Relaxed point defects in HgB4O7 (Pmn21)

Each is one defect in a periodic cell, named by the atoms that it adds and removes. Nearby atoms may have rearranged, and its site needn't be the most stable one. Unless it was free, the lattice is the bulk crystal's, which may come from another functional.

Hg in place of one O atom (B40Hg11O69, charge +3, atomic moments summing to 0.8 μB), loosely relaxed in r2SCAN:
120
Lattice="0 -4.3898 8.3871 0 8.7795 4.1935 -10.6776 -4.3898 0" pbc="T T T"
O -2.384 -1.595 1.488
O -3.857 0.962 1.502
O -8.267 -1.624 1.556
O -9.164 -3.778 1.836
O -10.647 -1.221 1.761
O -1.442 0.626 1.909
B -2.621 1.405 2.116
Hg -5.311 -0.854 2.208
B -1.262 -0.79 2.191
B -9.426 -0.689 2.245
B -1.259 3.614 2.192
B -8.319 -2.845 2.296
O -9.241 -5.398 3.604
O -3.03 -2.797 3.556
O -1.43 -1.057 3.606
O -7.71 1.609 3.623
O -2.947 1.576 3.608
O -9.251 3.405 3.625
O -1.417 3.368 3.618
O -2.898 5.987 3.57
O -7.829 -2.781 3.662
O -9.26 -0.924 3.662
O -6.812 3.79 3.816
O -5.411 -3.163 3.877
O -5.332 1.193 3.859
O -3.829 3.735 3.863
O -6.847 -0.637 4.046
O -3.84 -0.646 3.986
B -3.963 5.13 4.146
B -2.662 -1.453 4.191
B -2.651 2.946 4.185
B -8.021 2.98 4.166
B -2.636 7.357 4.195
B -4.074 -3.619 4.27
B -8.063 -1.362 4.282
B -6.629 0.773 4.33
B -4.032 0.751 4.31
Hg -0.007 5.767 4.308
B -6.679 -3.647 4.386
Hg -0.074 1.408 4.387
O -3.865 5.351 5.587
O -8.344 -5.982 5.705
O -3.931 -3.381 5.693
O -8.322 -1.576 5.746
O -2.395 -1.609 5.686
O -3.896 0.956 5.735
O -8.241 2.813 5.696
O -2.406 2.79 5.692
O -6.808 -3.373 5.766
O -6.754 0.999 5.761
O -0.014 -1.199 5.94
O -10.659 3.15 5.92
Hg -6.118 5.256 5.88
O -1.513 -3.755 6.036
O -0.013 3.209 5.965
O -9.221 -3.727 6.121
O -1.499 0.641 6.104
O -9.177 0.671 6.122
O -1.499 5.047 6.078
B -2.68 -2.963 6.277
B -7.991 1.43 6.338
B -2.672 1.424 6.32
B -2.687 5.826 6.263
B -9.435 -5.131 6.418
B -8.041 -2.94 6.352
Hg -5.339 -1.38 6.418
B -1.294 -0.773 6.39
B -9.413 -0.735 6.436
B -9.385 3.579 6.384
B -1.306 3.644 6.395
Hg -5.266 2.726 6.489
O -7.766 -7.184 7.758
O -9.253 -5.404 7.841
O -7.737 -2.788 7.829
O -2.961 -2.809 7.777
O -1.442 -1.02 7.81
O -2.991 1.596 7.805
O -1.477 3.406 7.81
O -9.255 -0.985 7.85
O -7.699 1.584 7.871
O -5.338 -3.192 8.031
O -3.851 -5.05 8.158
O -6.837 -5.042 8.203
O -6.828 -0.667 8.245
O -3.858 -0.678 8.198
O -5.357 1.175 8.189
O -3.903 3.738 8.185
O -6.856 3.752 8.238
B -8.021 -5.828 8.394
B -4.032 -3.64 8.443
Hg -0.075 -3.01 8.431
B -2.652 -1.454 8.4
B -8.045 -1.43 8.443
B -8.046 2.952 8.425
B -2.675 2.955 8.405
B -6.642 -3.621 8.474
B -4.035 0.721 8.547
Hg -0.018 1.401 8.481
Hg -0.055 5.769 8.453
B -6.633 0.704 8.563
O -6.762 -3.359 9.914
O -8.314 -1.586 9.922
O -2.353 -1.632 9.891
O -3.853 0.949 9.936
O -2.391 2.782 9.885
O -6.874 0.917 10.09
O -0.025 3.143 10.137
O -9.169 -3.731 10.267
O -1.447 0.629 10.256
O -9.311 0.657 10.268
B -8.005 -2.937 10.518
Hg -5.193 -1.528 10.471
B -2.631 1.416 10.475
B -8.188 1.475 10.487
Hg -5.228 3.235 10.521
B -9.443 -0.773 10.588
B -1.297 3.628 10.568
B -6.572 0.705 11.677
O -5.313 1.249 12.035
O -1.437 3.433 12

Hg in place of one O atom (B40Hg11O69, charge +1, atomic moments summing to 0.8 μB), loosely relaxed in r2SCAN:
120
Lattice="0 -4.3898 8.3871 0 8.7795 4.1935 -10.6776 -4.3898 0" pbc="T T T"
O -2.389 -1.596 1.481
O -3.879 0.981 1.493
O -8.287 -1.618 1.554
O -10.657 -1.223 1.738
O -9.159 -3.762 1.848
Hg -6.06 -3.454 1.847
O -1.468 0.631 1.89
Hg -5.318 -0.917 2.148
B -2.65 1.411 2.103
B -1.274 -0.78 2.186
B -9.413 -0.726 2.216
B -1.261 3.608 2.183
B -8.191 -2.885 2.267
O -9.243 -5.365 3.611
O -3.02 -2.801 3.57
O -1.433 -1.049 3.601
O -9.282 -0.939 3.648
O -7.738 1.588 3.61
O -2.952 1.57 3.596
O -1.402 3.35 3.608
O -9.278 3.376 3.624
O -2.907 5.99 3.556
O -7.852 -2.792 3.707
O -6.862 3.742 3.806
O -3.792 3.729 3.834
B -6.558 5.088 3.842
O -5.351 1.164 3.859
O -5.392 -3.169 4.009
O -6.883 -0.659 4.038
O -3.83 -0.65 3.995
B -2.664 -1.452 4.192
B -8.048 2.949 4.175
B -2.641 2.933 4.17
B -3.952 5.112 4.156
B -2.646 7.361 4.178
B -4.064 -3.637 4.34
B -8.084 -1.387 4.278
B -6.657 0.732 4.322
B -4.041 0.735 4.306
Hg -0.01 5.764 4.3
Hg -0.034 1.389 4.36
B -6.664 -3.648 4.473
O -3.824 5.315 5.59
O -8.363 -5.995 5.714
O -3.888 -3.38 5.743
O -2.377 -1.605 5.692
O -6.821 0.947 5.736
O -3.884 0.953 5.722
O -8.28 2.801 5.679
O -2.4 2.794 5.677
O -6.832 -3.336 5.829
O -8.364 -1.575 5.756
O -0.02 -1.213 5.938
O -10.668 3.177 5.922
O -0.026 3.191 5.963
O -1.48 -3.745 6.065
O -1.488 0.648 6.081
O -9.23 0.677 6.123
O -1.479 5.054 6.078
O -9.237 -3.745 6.173
B -2.659 -2.954 6.302
B -8.021 1.437 6.318
B -2.672 1.433 6.302
Hg -5.319 2.781 6.338
B -2.681 5.821 6.269
B -9.431 -5.172 6.425
B -8.068 -2.929 6.385
Hg -5.351 -1.377 6.399
B -1.295 -0.764 6.384
B -9.434 -0.732 6.432
B -9.391 3.61 6.383
B -1.31 3.646 6.387
O -7.675 -7.191 7.78
O -9.266 -5.481 7.84
O -7.765 -2.761 7.849
O -2.943 -2.793 7.793
O -1.442 -0.99 7.809
O -7.717 1.63 7.798
O -2.969 1.607 7.782
O -1.475 3.42 7.803
O -9.279 -0.964 7.855
O -5.346 -3.177 8.028
O -3.837 -5.032 8.11
O -5.341 1.173 8.052
O -6.879 -5.005 8.158
O -3.85 -0.664 8.183
O -6.856 -0.636 8.195
O -3.881 3.74 8.245
O -6.859 3.76 8.347
B -8.012 -5.828 8.409
B -4.042 -3.632 8.432
Hg -0.041 -3.018 8.447
B -8.051 -1.401 8.436
B -2.651 -1.436 8.398
B -8.047 2.974 8.434
B -2.676 2.973 8.403
B -6.649 -3.606 8.469
B -4.044 0.747 8.486
B -6.64 0.764 8.492
Hg -0.024 1.401 8.472
Hg -0.024 5.762 8.472
O -6.771 -3.343 9.905
O -8.314 -1.583 9.919
O -2.36 -1.621 9.888
O -6.817 1.029 9.898
O -3.865 0.992 9.886
O -2.357 2.781 9.882
O -0.007 3.168 10.12
O -9.176 -3.744 10.246
O -9.227 0.645 10.295
O -1.458 0.625 10.254
B -8.012 -2.944 10.502
Hg -5.266 -1.452 10.476
B -8.055 1.442 10.455
B -2.639 1.425 10.457
Hg -5.29 3.066 10.481
B -9.417 -0.769 10.588
B -1.278 3.628 10.569
O -5.272 1.172 12.019
O -1.422 3.411 11.998

B in place of one O atom (B41Hg10O69, charge +1), loosely relaxed in r2SCAN:
120
Lattice="0 -4.3898 8.3871 0 8.7795 4.1935 -10.6776 -4.3898 0" pbc="T T T"
O -8.274 -1.619 1.505
O -2.381 -1.601 1.529
O -3.882 0.963 1.509
O -9.037 -3.793 1.749
O -10.674 -1.225 1.739
O -1.469 0.645 1.892
Hg -5.559 -1.23 1.962
B -2.671 1.408 2.12
B -1.264 -0.752 2.211
B -9.437 -0.716 2.205
B -1.284 3.594 2.216
B -8.274 -2.828 2.252
O -9.218 -5.32 3.593
O -7.717 -2.8 3.556
O -2.913 -2.799 3.633
O -9.263 -0.999 3.61
O -1.412 -0.996 3.635
O -7.727 1.591 3.581
O -2.961 1.572 3.613
O -1.407 3.33 3.638
O -9.287 3.355 3.601
O -2.957 5.969 3.65
O -5.268 -3.31 3.743
O -5.345 1.18 3.838
B -6.583 5.07 3.793
O -5.334 5.571 3.84
O -3.81 3.741 3.898
O -6.887 3.756 3.862
O -3.828 -0.659 4.024
O -6.875 -0.632 4.042
B -8.045 -1.354 4.248
B -2.654 -1.398 4.237
B -8.064 2.933 4.161
B -2.655 2.928 4.207
B -4.021 5.092 4.232
B -2.656 7.35 4.218
B -6.648 -3.65 4.332
B -4.057 0.724 4.315
B -6.631 0.751 4.307
Hg -0.018 5.771 4.312
B -3.936 -3.665 4.362
Hg -0.077 1.352 4.401
O -8.381 -6.036 5.696
O -3.92 -3.315 5.731
O -6.706 -3.211 5.676
O -8.357 -1.591 5.697
O -2.358 -1.589 5.729
O -6.785 0.993 5.727
O -3.923 0.964 5.738
O -8.31 2.766 5.661
O -2.415 2.794 5.709
O -3.856 5.304 5.767
O -0.021 -1.169 5.939
O -10.661 3.21 5.935
O -0.026 3.177 5.941
O -9.123 -3.773 6.073
O -1.51 -3.762 6.114
O -9.214 0.648 6.089
O -1.511 0.667 6.132
O -1.478 5.034 6.099
Hg -5.554 3.127 6.208
B -7.979 -2.919 6.295
B -2.68 -2.933 6.336
B -8.007 1.419 6.305
B -2.736 1.438 6.334
B -9.406 -5.163 6.397
Hg -5.31 -1.235 6.384
B -9.429 -0.756 6.402
B -1.3 -0.741 6.418
B -9.364 3.598 6.367
B -1.307 3.612 6.4
B -2.618 5.846 6.354
B -5.185 5.356 6.455
O -7.699 -7.209 7.782
O -9.27 -5.464 7.816
O -7.713 -2.758 7.771
O -2.957 -2.767 7.811
O -9.265 -0.994 7.819
O -1.444 -0.977 7.844
O -7.732 1.628 7.795
O -2.981 1.596 7.827
O -1.432 3.367 7.824
O -6.895 -5.004 8.04
O -5.335 -3.188 8.02
O -3.801 -5.02 8.096
O -5.354 1.218 8.064
O -6.847 -0.625 8.17
O -3.87 -0.642 8.244
O -3.788 3.74 8.309
B -8.011 -5.829 8.355
B -6.637 -3.617 8.423
Hg -0.085 -3.004 8.42
B -8.029 -1.412 8.389
B -2.669 -1.416 8.431
B -2.641 2.933 8.441
B -8.043 2.971 8.426
O -6.856 3.754 8.39
B -4.048 -3.64 8.462
B -6.625 0.773 8.487
B -4.086 0.783 8.52
Hg -0.045 1.387 8.483
Hg -0.034 5.768 8.511
O -6.796 -3.414 9.867
O -8.306 -1.604 9.883
O -2.379 -1.617 9.916
O -6.821 0.999 9.916
O -3.921 1.027 9.948
O -2.348 2.749 9.932
O -0.016 3.159 10.112
O -9.201 -3.744 10.246
O -9.239 0.622 10.277
O -1.498 0.609 10.315
B -8.07 1.417 10.44
B -8.007 -2.962 10.474
Hg -5.263 -1.545 10.484
B -2.673 1.407 10.523
Hg -5.287 3.079 10.462
B -9.421 -0.794 10.566
B -1.286 3.598 10.602
O -1.407 3.35 12.03

B in place of one O atom (B41Hg10O69, charge +3), relaxed in r2SCAN:
120
Lattice="0 -4.3898 8.3871 0 8.7795 4.1935 -10.6776 -4.3898 0" pbc="T T T"
O -7.728 -1.806 1.419
O -2.396 -1.593 1.549
O -3.933 1.032 1.524
O -9.055 -3.744 1.744
O -1.514 0.692 1.845
O -0.087 3.293 1.781
Hg -5.355 -0.945 2.122
B -2.694 1.461 2.127
B -8.164 -2.84 2.191
B -1.274 -0.677 2.211
B -1.406 3.689 2.236
B -9.673 -0.544 2.382
O -7.68 -2.834 3.546
O -9.233 -5.305 3.592
O -5.258 -3.327 3.616
O -9.244 -1.102 3.555
O -7.737 1.568 3.558
O -2.972 1.609 3.614
O -9.318 3.316 3.575
O -1.488 3.45 3.648
O -2.855 -2.703 3.669
O -1.402 -0.868 3.651
O -3.065 6.006 3.672
O -5.358 1.197 3.846
O -3.845 -0.639 3.943
O -6.902 3.717 3.901
O -3.886 3.762 3.924
B -6.621 5.036 3.859
O -6.842 -0.661 3.953
O -5.422 5.594 4.12
B -8.009 -1.434 4.194
B -2.615 -1.33 4.244
B -8.101 2.909 4.152
B -2.695 2.978 4.214
B -2.723 7.368 4.237
B -6.634 -3.678 4.286
B -6.658 0.738 4.268
B -4.051 0.752 4.3
B -4.082 5.091 4.328
B -3.906 -3.49 4.371
Hg -0.061 1.27 4.417
Hg -0.106 5.876 4.361
O -6.664 -3.232 5.639
O -8.331 -1.618 5.645
O -8.371 -6.071 5.688
O -3.91 -3.3 5.727
O -2.365 -1.526 5.739
O -3.87 0.883 5.717
O -6.838 0.96 5.69
O -8.346 2.762 5.652
O -2.43 2.803 5.703
O -0.031 3.145 5.865
O -3.83 5.252 5.869
O -0.007 7.662 5.932
O -0.002 -1.183 6.023
O -9.245 0.617 6.044
O -9.085 -3.812 6.073
O -1.508 -3.713 6.114
Hg -5.58 2.796 6.114
O -1.476 0.7 6.215
O -1.434 5.046 6.154
B -7.951 -2.952 6.261
B -2.668 -2.889 6.343
B -9.437 -0.795 6.347
B -8.075 1.402 6.288
B -2.726 1.439 6.33
B -9.361 -5.188 6.447
Hg -5.336 -1.232 6.439
B -9.381 3.642 6.365
B -1.284 3.592 6.376
B -2.571 5.866 6.38
B -1.281 -0.719 6.468
B -4.609 4.437 6.849
O -7.71 -2.798 7.742
O -2.971 -2.742 7.818
O -9.296 -1.056 7.764
O -7.784 1.603 7.771
O -3.066 1.655 7.809
O -1.403 3.319 7.8
O -9.169 -5.489 7.888
O -1.448 -0.969 7.885
O -6.777 -5.021 7.984
O -5.337 -3.116 8.012
O -5.413 1.166 8.011
O -3.731 3.932 8.039
O -6.899 -0.658 8.119
O -3.895 -5.002 8.216
B -8.066 -1.455 8.35
O -3.877 -0.601 8.276
O -6.853 3.728 8.349
B -7.869 -5.9 8.357
B -6.624 -3.613 8.383
Hg -0.04 -2.929 8.443
B -2.633 2.95 8.374
B -8.053 2.965 8.412
B -4.066 -3.583 8.462
B -2.686 -1.382 8.455
B -6.681 0.731 8.451
B -4.152 0.813 8.512
Hg -0.073 1.373 8.463
Hg -0.004 5.792 8.532
O -6.807 -3.446 9.837
O -8.342 -1.64 9.849
O -2.436 -1.572 9.937
O -6.838 0.919 9.874
O -4.06 1.133 9.95
O -2.483 2.859 9.881
O -0.083 3.142 10.108
O -9.197 -3.77 10.245
O -9.263 0.585 10.248
O -1.646 0.687 10.275
B -8.074 1.362 10.412
B -8.008 -2.974 10.457
Hg -5.306 -1.451 10.45
B -9.47 -0.824 10.538
B -2.793 1.485 10.518
Hg -5.398 3.03 10.492
B -1.341 3.64 10.584
O -7.682 1.524 11.894
O -1.502 3.369 12.006

B in place of one O atom (B41Hg10O69, charge +5), loosely relaxed in r2SCAN:
120
Lattice="0 -4.3898 8.3871 0 8.7795 4.1935 -10.6776 -4.3898 0" pbc="T T T"
O -7.751 -1.841 1.396
O -3.944 1.035 1.528
O -2.428 -1.607 1.567
O -9.098 -3.769 1.768
O -1.53 0.698 1.836
O -0.1 3.311 1.792
Hg -5.363 -0.886 2.112
B -2.701 1.476 2.124
B -8.201 -2.857 2.175
B -1.297 -0.663 2.226
B -1.422 3.711 2.232
B -9.679 -0.54 2.393
O -7.679 -2.842 3.521
O -9.271 -5.357 3.599
O -5.264 -3.319 3.575
O -9.248 -1.125 3.552
O -7.718 1.621 3.554
O -2.98 1.623 3.619
O -9.236 3.424 3.574
O -1.532 3.506 3.648
O -2.867 -2.684 3.696
O -1.436 -0.832 3.663
O -3.073 5.981 3.676
O -5.377 1.235 3.832
O -6.849 -0.653 3.914
B -6.608 5.054 3.945
O -3.958 3.731 3.995
O -3.877 -0.609 4.061
B -6.686 -3.722 4.202
B -8.006 -1.447 4.175
B -6.675 0.745 4.244
B -8.1 2.929 4.21
B -2.702 2.991 4.223
O -6.836 3.742 4.225
O -5.408 5.636 4.152
B -2.717 7.352 4.248
B -2.623 -1.292 4.289
B -4.078 0.807 4.295
B -4.092 5.093 4.307
Hg -0.097 5.884 4.348
B -3.886 -3.458 4.411
Hg -0.077 1.261 4.4
O -8.287 -6.039 5.646
O -6.728 -3.447 5.583
O -8.293 -1.663 5.622
O -3.915 -3.315 5.75
O -6.866 0.925 5.675
O -3.96 1.073 5.73
O -8.395 2.719 5.675
O -2.419 2.84 5.722
O -2.37 -1.537 5.763
O -0.027 3.107 5.863
O -3.812 5.194 5.88
O -0.047 7.645 5.941
O -0.008 -1.196 6.015
O -9.26 0.565 5.993
O -9.143 -3.813 6.097
O -1.539 0.686 6.147
O -1.503 -3.717 6.159
B -7.968 -3.013 6.234
Hg -5.598 2.714 6.167
O -1.401 5.056 6.203
B -9.427 -0.839 6.325
B -8.117 1.352 6.265
B -2.713 1.484 6.327
B -9.371 -5.197 6.431
B -2.654 -2.89 6.377
Hg -5.346 -1.291 6.422
B -9.427 3.617 6.378
B -1.254 3.592 6.387
B -2.522 5.871 6.409
B -1.288 -0.716 6.467
B -4.478 4.556 6.942
O -7.685 -2.814 7.711
O -9.268 -1.075 7.74
O -2.973 -2.721 7.832
O -7.811 1.545 7.754
O -3.04 1.665 7.816
O -1.372 3.325 7.818
O -9.164 -5.529 7.861
O -1.457 -0.925 7.887
O -6.773 -5.04 8.002
O -5.331 -3.132 7.992
O -5.413 1.239 7.975
O -6.841 3.682 8.033
O -3.74 3.929 8.008
O -6.853 -0.67 8.083
O -3.867 -4.998 8.216
B -7.874 -5.924 8.347
B -8.041 -1.471 8.321
O -3.895 -0.568 8.264
B -8.073 2.908 8.35
B -6.624 -3.625 8.373
B -6.687 0.72 8.422
B -2.562 2.916 8.403
B -4.053 -3.58 8.462
Hg -0.04 -2.906 8.458
B -2.69 -1.351 8.456
B -4.138 0.841 8.499
Hg -0.017 1.365 8.492
Hg -0.019 5.785 8.546
O -6.803 -3.434 9.827
O -8.314 -1.628 9.831
O -6.804 0.878 9.849
O -2.455 -1.554 9.937
O -4.072 1.164 9.938
O -2.468 2.867 9.884
O -0.05 3.156 10.137
O -9.23 0.615 10.189
O -1.655 0.701 10.25
O -9.19 -3.759 10.268
Hg -5.326 -1.432 10.382
B -8.031 1.363 10.38
B -8.002 -2.951 10.454
B -9.43 -0.781 10.531
B -2.79 1.489 10.509
Hg -5.372 3.018 10.584
B -1.31 3.64 10.612
O -7.654 1.493 11.865
O -1.483 3.319 12.023

B in place of one O atom (B41Hg10O69, charge -1), loosely relaxed in r2SCAN:
120
Lattice="0 -4.3898 8.3871 0 8.7795 4.1935 -10.6776 -4.3898 0" pbc="T T T"
O -2.347 -1.591 1.443
O -3.853 0.954 1.467
O -8.21 -1.637 1.564
O -10.637 -1.242 1.74
O -8.992 -3.79 1.867
Hg -5.29 -1.276 1.923
O -1.454 0.644 1.884
B -2.653 1.412 2.084
B -9.356 -0.787 2.213
B -1.252 -0.766 2.165
B -1.248 3.602 2.174
B -6.058 -3.345 2.329
B -7.842 -2.991 2.258
O -3.041 -2.769 3.533
O -2.922 6.006 3.544
O -9.262 -5.404 3.62
O -1.426 -1.045 3.577
O -7.734 1.564 3.613
O -2.952 1.584 3.574
O -9.303 3.31 3.63
O -1.391 3.36 3.597
O -9.264 -0.952 3.652
O -5.524 -3.281 3.77
O -7.883 -2.823 3.786
O -5.361 1.165 3.847
O -3.782 3.741 3.772
B -6.564 5.059 3.837
O -5.317 5.552 3.831
O -6.903 3.746 3.854
O -3.822 -0.623 3.989
O -6.877 -0.686 4.071
B -2.64 2.942 4.148
B -2.637 7.372 4.143
B -2.68 -1.408 4.168
B -8.056 2.912 4.193
B -3.959 5.092 4.221
O -6.927 -5.041 4.27
B -4.074 -3.606 4.257
Hg -10.652 -3.027 4.339
B -8.067 -1.4 4.299
B -6.639 0.702 4.327
B -4.06 0.743 4.297
Hg -10.663 1.35 4.314
B -6.784 -3.649 4.474
O -4.009 -3.225 5.648
O -3.685 5.229 5.589
O -8.409 -6.047 5.749
O -2.373 -1.575 5.672
O -3.914 1.001 5.707
O -8.283 2.75 5.683
O -2.394 2.824 5.658
O -6.776 -3.281 5.828
O -8.364 -1.584 5.786
O -6.799 0.926 5.75
O -0.028 -1.184 5.948
O -10.635 3.237 5.901
O -1.583 -3.755 5.98
O -0.014 3.164 5.966
O -9.219 0.653 6.14
O -1.507 0.679 6.072
O -1.383 5.079 6.142
O -9.185 -3.773 6.209
B -2.728 -2.908 6.247
Hg -5.466 3.236 6.196
B -2.631 5.822 6.24
B -7.991 1.408 6.327
B -2.72 1.466 6.285
B -8.031 -2.924 6.409
Hg -5.372 -1.228 6.37
B -9.428 -0.75 6.447
B -1.309 -0.731 6.381
B -9.337 3.626 6.383
B -1.293 3.635 6.383
B -9.432 -5.191 6.463
O -2.971 -2.759 7.743
O -7.67 -7.209 7.824
O -1.458 -0.954 7.801
O -7.731 1.608 7.825
O -3.003 1.633 7.777
O -1.476 3.398 7.794
O -9.279 -5.523 7.876
O -7.748 -2.747 7.86
O -9.281 -0.975 7.873
O -3.805 -5.004 8.026
O -5.345 -3.174 8.029
O -6.913 -4.982 8.086
O -5.366 1.206 8.056
O -6.857 -0.629 8.23
O -3.865 -0.635 8.194
O -3.86 3.785 8.294
B -4.045 -3.626 8.417
B -2.663 -1.411 8.38
B -2.691 2.98 8.398
Hg -10.631 -7.442 8.543
B -7.995 -5.838 8.454
B -6.634 -3.612 8.478
B -8.046 -1.402 8.453
B -6.629 0.778 8.509
B -4.087 0.785 8.481
Hg -0.035 1.382 8.473
B -8.08 2.936 8.469
Hg -0.049 5.764 8.468
O -6.765 -3.358 9.906
O -8.324 -1.601 9.931
O -2.35 -1.623 9.867
O -6.818 1.026 9.937
O -3.906 1.025 9.898
O -2.356 2.763 9.872
O -0.023 3.189 10.095
O -9.157 -3.782 10.238
O -1.475 0.614 10.238
O -9.232 0.617 10.344
B -7.999 -2.975 10.502
Hg -5.26 -1.536 10.5
B -8.064 1.418 10.499
B -2.661 1.424 10.461
Hg -5.324 3.071 10.469
B -1.308 3.64 10.54
B -9.432 -0.797 10.599
O -1.414 3.437 11.966

B in place of one O atom (B41Hg10O69, charge -3), loosely relaxed in r2SCAN:
120
Lattice="0 -4.3898 8.3871 0 8.7795 4.1935 -10.6776 -4.3898 0" pbc="T T T"
O -8.288 -1.645 1.542
O -2.371 -1.599 1.467
O -3.886 1.001 1.499
O -10.65 -1.233 1.722
O -1.488 0.637 1.855
O -9.241 -3.734 2.008
Hg -5.445 -1.545 2.024
B -2.676 1.422 2.091
B -7.98 -3.019 2.25
B -9.369 -0.789 2.197
B -1.294 -0.768 2.173
B -1.245 3.602 2.178
O -2.891 6.012 3.545
O -9.262 -5.423 3.637
O -3.009 -2.782 3.567
O -9.26 -0.979 3.636
O -1.458 -1.006 3.591
O -7.748 1.578 3.611
O -2.943 1.575 3.584
O -9.303 3.339 3.627
O -1.364 3.328 3.6
O -6.915 3.752 3.747
O -7.804 -2.801 3.755
O -3.725 3.741 3.801
O -5.361 1.177 3.858
O -5.384 -3.219 3.981
O -3.854 -0.642 4.011
O -6.878 -0.658 4.072
B -2.694 -1.423 4.179
B -2.619 2.935 4.16
B -8.032 2.957 4.167
B -6.51 5.102 4.164
B -3.957 5.107 4.19
B -2.638 7.37 4.166
O -6.892 -5.016 4.269
B -4.077 -3.636 4.333
Hg -10.638 -3.039 4.291
B -8.048 -1.411 4.277
B -6.64 0.729 4.331
B -4.072 0.743 4.304
Hg -10.659 1.353 4.29
B -6.657 -3.614 4.449
O -3.748 5.269 5.59
O -8.392 -6.029 5.74
O -3.889 -3.348 5.744
O -2.367 -1.592 5.69
O -6.814 0.966 5.74
O -3.903 1.012 5.709
O -8.305 2.816 5.681
O -2.374 2.816 5.667
O -6.786 -3.278 5.842
O -8.36 -1.573 5.773
B -6.546 5.2 5.814
O -0.025 -1.182 5.929
O -0.004 7.571 5.934
O -1.497 0.67 6.049
O -0.001 3.188 5.953
O -1.486 -3.738 6.053
O -9.212 0.682 6.124
O -1.423 5.067 6.12
O -9.193 -3.759 6.183
B -2.666 -2.935 6.304
Hg -5.349 -1.329 6.338
B -7.99 1.455 6.316
B -2.703 1.461 6.277
Hg -5.494 3.292 6.296
B -2.67 5.812 6.255
B -9.428 -5.185 6.438
B -8.032 -2.918 6.398
B -9.414 -0.726 6.43
B -1.304 -0.733 6.373
B -9.408 3.622 6.407
B -1.283 3.64 6.381
O -7.659 -7.165 7.791
O -2.936 -2.77 7.793
O -1.446 -0.951 7.799
O -7.705 1.64 7.805
O -2.961 1.624 7.766
O -1.443 3.397 7.797
O -9.302 -5.498 7.85
O -7.761 -2.735 7.858
O -9.269 -0.939 7.859
O -5.348 -3.192 8.048
O -5.334 1.212 8.04
O -6.941 -4.968 8.1
O -3.799 -5.008 8.087
O -6.852 -0.616 8.2
O -3.848 -0.64 8.151
O -3.829 3.754 8.269
B -8.018 -5.852 8.425
B -8.038 -1.386 8.439
B -2.655 -1.413 8.385
B -2.662 2.976 8.397
Hg -10.648 -7.436 8.499
B -6.64 -3.621 8.503
B -4.058 -3.634 8.472
B -6.611 0.792 8.486
B -4.054 0.774 8.46
Hg -0.003 1.368 8.458
B -8.048 2.964 8.472
Hg -0.021 5.758 8.46
O -6.784 -3.369 9.916
O -8.326 -1.597 9.916
O -2.354 -1.6 9.877
O -6.799 1.042 9.896
O -3.832 0.999 9.862
O -2.324 2.777 9.878
O 0 3.188 10.102
O -9.175 -3.77 10.256
O -9.198 0.63 10.333
O -1.436 0.626 10.273
B -8.002 -2.97 10.503
B -8.011 1.428 10.521
B -2.629 1.429 10.459
Hg -5.348 3.007 10.535
Hg -5.336 -1.422 10.572
B -9.41 -0.775 10.594
B -1.271 3.637 10.563
O -5.241 1.102 12.009
O -1.403 3.425 11.989
